Relaxed point defects in KGaGe4Se10 (I-4)

Each is one defect in a periodic cell, named by the atoms that it adds and removes. Nearby atoms may have rearranged, and its site needn't be the most stable one. Unless it was free, the lattice is the bulk crystal's, which may come from another functional.

One Se vacancy (Ga3Ge12K3Se29, charge +1, atomic moments summing to 0.6 μB), loosely relaxed in r2SCAN+rVV10:
47
Lattice="4.2253 4.2253 7.8366 -8.4506 8.4506 0 -12.6759 -4.2253 7.8366" pbc="T T T"
Se -5.17 1.896 2.515
Se -8.616 8.17 2.75
Ga -4.24 0.013 3.77
Se -2.539 1.332 4.924
Se -12.434 4.329 4.967
Se -5.84 7.101 5.078
Se -5.955 -0.871 5.206
Se -10.763 0.977 5.161
Ge -4.182 2.647 6.015
Ge -11.82 2.61 6.462
Ge -13.353 5.898 6.459
Se -2.911 4.682 6.82
Ge -4.848 6.187 6.952
K -8.58 8.152 7.237
Se -5.488 10.113 7.472
Se -13.596 1.646 7.717
Se -6.76 4.978 7.651
Se -15.244 5.164 7.696
Se 1.602 5.204 7.688
K -16.816 0.004 7.796
Se -11.743 -1.732 7.94
Se -5.145 1.502 7.876
Se -10.008 3.227 7.865
Se -11.689 6.846 7.882
K -8.522 -0.14 8
Se -18.646 3.033 7.968
Se -3.938 7.49 8.726
Ge -6.045 11.848 8.995
Ge -14.277 3.465 9.071
Ge -5.891 3.368 9.157
Ge -19.56 4.839 9.229
Ge -10.962 4.976 9.172
Ge -2.902 5.442 9.321
Se -7.817 10.888 10.174
Se -15.909 2.378 10.357
Se -7.529 2.398 10.472
Se -9.361 6.071 10.469
Se -4.091 3.908 10.596
Se -12.671 4.233 10.609
Se -18.006 5.927 10.598
Ga -16.83 4.144 11.703
Ga -8.377 4.278 11.745
Se -8.243 0.026 12.809
Se -10.181 3.3 13.017
Se -15.086 5.072 13.056
Ge -9.158 1.631 14.279
Ge -16.171 6.734 14.295
